Relaxed point defects in TaNb29O31 (P4)

Each is one defect in a periodic cell, named by the atoms that it adds and removes. Nearby atoms may have rearranged, and its site needn't be the most stable one. Unless it was free, the lattice is the bulk crystal's, which may come from another functional.

One O vacancy (Nb58O61Ta2), relaxed in r2SCAN:
121
Lattice="0 13.3369 0 -13.3369 -13.3369 0 13.3369 13.3369 8.4852" pbc="T T T"
O -9.992 -9.992 2.116
Nb -6.668 -6.668 2.09
O -8.67 -6.011 2.114
O -6.011 -4.666 2.114
O -9.992 -3.345 2.116
O -3.345 -3.345 2.116
Nb -5.343 -2.665 2.14
O -7.343 -2.002 2.115
Nb -9.342 -1.335 2.082
O -4.683 -0.663 2.116
O -8.654 0.663 2.116
O -1.976 0.657 2.105
Nb -3.995 1.335 2.082
O -5.994 2.002 2.115
O 0.657 1.976 2.105
Nb -7.994 2.665 2.14
O -3.345 3.345 2.116
Nb 1.335 3.995 2.082
O -7.326 4.666 2.114
O -0.663 4.683 2.116
Nb -2.665 5.343 2.14
O -4.666 6.011 2.114
O 2.002 5.994 2.115
O -2.002 7.343 2.115
Nb 2.665 7.994 2.14
O 0.663 8.654 2.116
Nb -1.335 9.342 2.082
O -0.657 11.36 2.105
O 1.976 12.68 2.105
Ta 0 0 2.327
Nb -5.999 -4.654 4.235
Nb -3.373 -3.333 4.234
O -2.681 -1.34 4.235
Nb -4.692 -0.702 4.234
O -6.668 0 4.235
Nb -1.973 0.655 4.234
Nb -6.018 2.009 4.234
Nb 0.655 1.973 4.234
O -1.34 2.681 4.235
Nb -3.333 3.373 4.234
O -5.337 4.006 4.235
Nb -0.702 4.692 4.234
O 4.006 5.337 4.235
Nb -4.654 5.999 4.235
Nb 2.009 6.018 4.234
O 0 6.668 4.235
Nb -2.009 7.319 4.234
Nb 4.654 7.338 4.235
O -4.006 8 4.235
Nb 0.702 8.645 4.234
O 5.337 9.331 4.235
Nb 3.333 9.964 4.234
O 1.34 10.656 4.235
Nb 6.018 11.328 4.234
Nb -0.655 11.364 4.234
Nb 1.973 12.682 4.234
Nb 4.692 14.039 4.234
O 2.681 14.677 4.235
Nb 3.373 16.669 4.234
Nb 5.999 17.991 4.235
Ta 0 0 6.141
Nb -2.665 5.343 6.329
Nb 2.665 7.994 6.329
Nb 7.994 10.672 6.329
Nb 5.343 16.002 6.329
O -3.345 -3.345 6.353
O -1.976 0.657 6.363
O 0.657 1.976 6.363
O -3.345 3.345 6.353
O 3.345 3.345 6.353
Nb 1.335 3.995 6.386
O -0.663 4.683 6.353
O 2.003 5.994 6.354
Nb 6.668 6.668 6.379
O -2.003 7.343 6.354
O 4.667 7.326 6.355
O 0.663 8.654 6.353
O 7.326 8.67 6.355
Nb -1.335 9.342 6.386
O 3.345 9.992 6.353
O 5.994 11.334 6.354
O -0.657 11.361 6.363
Nb 3.995 12.002 6.386
O 1.976 12.68 6.363
O 8.654 12.674 6.353
O 4.683 14 6.353
Nb 9.342 14.672 6.386
O 7.343 15.339 6.354
O 6.011 18.004 6.355
O 8.67 19.347 6.355
O 0 0 8.475
Nb 0.735 2.202 8.477
Nb 3.314 3.341 8.477
O 4.006 5.329 8.477
Nb 1.994 5.968 8.477
O 0 6.668 8.477
Nb 4.683 7.324 8.477
Nb 0.655 8.675 8.477
Nb 7.324 8.654 8.477
O 5.329 9.331 8.477
Nb 3.341 10.022 8.477
O 1.333 10.672 8.477
Nb 5.968 11.343 8.477
O 10.672 12.004 8.477
Nb 2.202 12.602 8.477
Nb 8.675 12.682 8.477
O 6.668 13.337 8.477
Nb 4.662 13.992 8.477
Nb 11.135 14.072 8.477
O 2.665 14.67 8.477
Nb 7.369 15.331 8.477
O 12.004 16.002 8.477
Nb 9.995 16.651 8.477
O 8.008 17.343 8.477
Nb 6.013 18.02 8.477
Nb 12.682 17.999 8.477
Nb 8.654 19.349 8.477
Nb 11.343 20.706 8.477
O 9.331 21.345 8.477
Nb 10.022 23.332 8.477
Nb 12.602 24.472 8.477
